Relaxed structures from a DFT study of MeOH adsorbed on a free monolayer of h-BN

They can include metastable forms and reference structures, such as a clean host or a free molecule. Learned potentials proposed many of the starting structures, and made any amorphous part.

A slab (B25CH4N25O), relaxed in r2SCAN+rVV10 with the first atom held:
56
Lattice="12.5026 0 0 -6.2513 10.8276 0 0 0 17" pbc="T T F"
B 0 1.444 5.028
N 1.25 0.722 5.029
N 3.751 0.722 5.03
N 6.251 0.722 5.03
N 8.752 0.722 5.028
N 11.252 0.722 5.03
B 2.5 1.443 5.024
B 5.001 1.441 5.032
B 7.502 1.444 5.025
B 10.002 1.444 5.027
N 0 2.888 5.023
N 2.5 2.888 5.009
N 5.001 2.889 5.033
N 7.502 2.888 5.01
N 10.002 2.888 5.023
B -1.25 3.61 5.025
B 1.249 3.61 5.017
B 3.746 3.61 5.007
B 6.256 3.61 5.009
B 8.753 3.61 5.018
N -1.25 5.053 5.027
N 1.25 5.053 5.019
N 3.751 5.053 5.004
N 6.251 5.053 5.005
N 8.752 5.053 5.02
B -2.5 5.775 5.028
B 0 5.775 5.027
B 2.499 5.776 5.016
B 5.001 5.776 5.006
B 7.503 5.776 5.018
N -2.501 7.219 5.032
N 0 7.219 5.032
N 2.5 7.219 5.026
N 5.001 7.218 5.017
N 7.502 7.219 5.027
B -3.75 7.941 5.032
B -1.25 7.941 5.035
B 1.25 7.941 5.032
B 3.75 7.941 5.025
B 6.252 7.941 5.026
N -3.751 9.384 5.034
N -1.25 9.384 5.036
N 1.25 9.384 5.034
N 3.751 9.384 5.031
N 6.251 9.384 5.031
B -5.001 10.106 5.033
B -2.5 10.106 5.035
B 0 10.106 5.035
B 2.5 10.106 5.033
B 5.001 10.106 5.032
H 5.01 3.565 7.249
H 5.831 5.673 7.926
H 4.052 5.584 7.981
O 5.043 3.751 8.192
C 4.978 5.155 8.381
H 5.003 5.33 9.456

A slab (B25CH4N25O), relaxed in r2SCAN+rVV10 with the first atom held:
56
Lattice="12.5026 0 0 -6.2513 10.8276 0 0 0 17" pbc="T T F"
B 0 1.444 5.028
N 1.251 0.721 5.041
N 8.752 0.721 5.048
N 11.253 0.721 5.037
B 2.501 1.442 5.046
B 10.002 1.445 5.037
N 0.001 2.886 5.015
N 2.501 2.886 5.049
N 10.002 2.886 5.029
B -1.251 3.609 5.042
B 1.249 3.607 5.034
B 8.754 3.608 5.045
N -1.25 5.054 5.021
N 8.753 5.052 5.045
B -2.499 5.773 5.038
B -0.002 5.773 5.034
N -2.5 7.218 5.045
N 0 7.218 5.045
B -1.251 7.939 5.046
B -5 10.105 5.048
B 5.002 10.105 5.047
N 3.751 0.721 5.052
N 6.252 0.721 5.055
B 5.002 1.443 5.055
B 7.503 1.444 5.052
N 5.002 2.886 5.058
N 7.502 2.886 5.053
B 3.752 3.608 5.056
B 6.253 3.608 5.057
N 1.25 5.052 5.051
N 3.751 5.052 5.059
N 6.252 5.052 5.058
B 2.501 5.774 5.056
B 5.002 5.774 5.059
B 7.503 5.773 5.053
N 2.501 7.217 5.057
N 5.002 7.217 5.058
N 7.502 7.217 5.054
B -3.75 7.939 5.05
B 1.25 7.94 5.051
B 3.752 7.939 5.056
B 6.252 7.939 5.055
N -3.75 9.383 5.051
N -1.25 9.383 5.051
N 1.251 9.383 5.053
N 3.751 9.383 5.053
N 6.252 9.383 5.051
B -2.5 10.105 5.051
B 0 10.105 5.052
B 2.501 10.106 5.051
H 0.412 2.242 7.818
O -1.104 3.685 7.911
H -0.461 4.389 8.027
H 11.266 1.679 8.139
C -0.518 2.468 8.353
H -0.318 2.478 9.429

A slab (B25CH4N25O), relaxed in r2SCAN+rVV10 with the first atom held:
56
Lattice="12.5026 0 0 -6.2513 10.8276 0 0 0 17" pbc="T T F"
B 0 1.444 5.028
N 1.251 0.722 5.023
N 3.752 0.721 5.028
N 6.252 0.722 4.996
N 8.752 0.722 5.015
N 11.253 0.722 5.025
B 2.498 1.445 5.024
B 5.005 1.447 5.003
B 7.503 1.444 5.007
B 10.003 1.444 5.022
N 0.001 2.887 5.027
N 2.501 2.887 5.021
N 5.002 2.888 5
N 7.502 2.887 5.008
N 10.003 2.887 5.021
B -1.25 3.609 5.024
B 1.25 3.609 5.025
B 3.752 3.609 5.014
B 6.253 3.61 5.007
B 8.753 3.609 5.015
N -1.25 5.053 5.019
N 1.251 5.053 5.021
N 3.751 5.052 5.015
N 6.252 5.053 5.01
N 8.753 5.053 5.014
B -2.5 5.774 5.015
B 0.001 5.774 5.019
B 2.501 5.774 5.019
B 5.002 5.774 5.014
B 7.502 5.774 5.012
N -2.5 7.218 5.008
N 0.001 7.218 5.012
N 2.501 7.218 5.017
N 5.002 7.218 5.016
N 7.502 7.218 5.011
B -3.751 7.939 5.007
B -1.25 7.938 5.004
B 1.251 7.94 5.012
B 3.752 7.94 5.018
B 6.252 7.94 5.015
N -3.75 9.383 5.002
N -1.25 9.384 4.992
N 1.251 9.384 5.005
N 3.751 9.384 5.018
N 6.252 9.384 5.018
B -5.001 10.105 5.016
B -2.501 10.101 4.998
B 0.002 10.105 4.996
B 2.502 10.106 5.013
B 5.002 10.106 5.022
H 4.193 0.469 7.25
H 0.107 10.518 7.809
H -1.168 9.306 8.1
O 4.451 0.474 8.177
C -0.81 10.305 8.373
H -0.566 10.304 9.434

A slab (B25CH4N25O), relaxed in r2SCAN+rVV10 with the first atom held:
56
Lattice="12.5026 0 0 -6.2513 10.8276 0 0 0 17" pbc="T T F"
B 0 1.444 5.028
N 1.251 0.72 5.037
N 3.751 0.72 5.045
N 6.252 0.72 5.044
N 8.752 0.72 5.037
N 11.253 0.72 5.031
B 2.5 1.442 5.039
B 5.001 1.442 5.044
B 7.503 1.441 5.039
B 10.004 1.443 5.028
N 0.001 2.886 5.011
N 2.501 2.885 5.035
N 5.002 2.885 5.045
N 7.502 2.885 5.039
N 10.002 2.885 5.013
B -1.249 3.606 5.029
B 1.249 3.606 5.022
B 3.751 3.607 5.041
B 6.252 3.607 5.045
B 8.754 3.605 5.028
N -1.249 5.052 5.004
N 1.251 5.051 5.024
N 3.751 5.051 5.044
N 6.252 5.051 5.05
N 8.753 5.051 5.043
B -2.498 5.772 5.026
B 0 5.772 5.017
B 2.501 5.773 5.037
B 5.002 5.773 5.048
B 7.503 5.773 5.048
N -2.5 7.216 5.041
N 0.001 7.217 5.033
N 2.501 7.217 5.043
B -3.75 7.939 5.048
B -1.249 7.939 5.038
B 1.251 7.939 5.04
B 3.751 7.939 5.046
N -3.75 9.382 5.049
N -1.25 9.382 5.045
N 1.251 9.382 5.045
N 3.751 9.382 5.045
N 6.252 9.382 5.047
B -5.001 10.105 5.045
B -2.5 10.104 5.046
B 0.001 10.104 5.044
B 2.501 10.104 5.043
B 5.002 10.106 5.042
N 5.002 7.217 5.05
N 7.502 7.216 5.051
B 6.252 7.939 5.05
H -0.91 5.739 7.814
O -1.332 3.688 7.903
H 0.453 4.631 8.044
H 10.242 3.861 8.078
C -0.584 4.822 8.319
H -0.637 4.972 9.402
